Relaxed crystal structures

BaAg9Zn2 (I41/amd), relaxed in r2SCAN:
{"group": "I4_1/amd", "origin": 2, "cell": {"a": 11.322, "c": 7.306}, "sites": [["Ba", "4a", 0, 0.75, 0.125], ["Ag", "4b", 0, 0.25, 0.375], ["Ag", "32i", 0.1226, 0.045, 0.1901], ["Zn", "8d", 0, 0, 0.5]]}

ThPd2Zn9 (I41/amd), relaxed in r2SCAN:
{"group": "I4_1/amd", "origin": 2, "cell": {"a": 10.522, "c": 6.83}, "sites": [["Th", "4a", 0, 0.75, 0.125], ["Pd", "8d", 0, 0, 0.5], ["Zn", "4b", 0, 0.25, 0.375], ["Zn", "32i", 0.1221, 0.0433, 0.1787]]}

SrAu9Zn2 (I41/amd), relaxed in r2SCAN:
{"group": "I4_1/amd", "origin": 2, "cell": {"a": 11.223, "c": 7.211}, "sites": [["Sr", "4a", 0, 0.75, 0.125], ["Au", "4b", 0, 0.25, 0.375], ["Au", "32i", 0.1206, 0.0481, 0.183], ["Zn", "8d", 0, 0, 0.5]]}

SmAu2Zn9 (I41/amd), relaxed in r2SCAN:
{"group": "I4_1/amd", "origin": 2, "cell": {"a": 10.641, "c": 6.846}, "sites": [["Sm", "4a", 0, 0.75, 0.125], ["Au", "8d", 0, 0, 0.5], ["Zn", "4b", 0, 0.25, 0.375], ["Zn", "32i", 0.1213, 0.0423, 0.1729]]}

LaCu2Zn9 (I41/amd), relaxed in r2SCAN:
{"group": "I4_1/amd", "origin": 2, "cell": {"a": 10.456, "c": 6.706}, "sites": [["La", "4a", 0, 0.75, 0.125], ["Cu", "8d", 0, 0, 0.5], ["Zn", "4b", 0, 0.25, 0.375], ["Zn", "32i", 0.1228, 0.045, 0.1872]]}

NdZn11 (I41/amd), relaxed in r2SCAN:
{"group": "I4_1/amd", "origin": 2, "cell": {"a": 10.496, "c": 6.754}, "sites": [["Nd", "4a", 0, 0.75, 0.125], ["Zn", "4b", 0, 0.25, 0.375], ["Zn", "8d", 0, 0, 0.5], ["Zn", "32i", 0.1223, 0.0438, 0.1784]]}

LaCu9Zn2 (I41/amd), relaxed in r2SCAN:
{"group": "I4_1/amd", "origin": 2, "cell": {"a": 10.061, "c": 6.616}, "sites": [["La", "4a", 0, 0.75, 0.125], ["Cu", "4b", 0, 0.25, 0.375], ["Cu", "32i", 0.124, 0.041, 0.1854], ["Zn", "8d", 0, 0, 0.5]]}

NdCu2Zn9 (I41/amd), relaxed in r2SCAN:
{"group": "I4_1/amd", "origin": 2, "cell": {"a": 10.4, "c": 6.659}, "sites": [["Nd", "4a", 0, 0.75, 0.125], ["Cu", "8d", 0, 0, 0.5], ["Zn", "4b", 0, 0.25, 0.375], ["Zn", "32i", 0.1223, 0.0453, 0.1849]]}
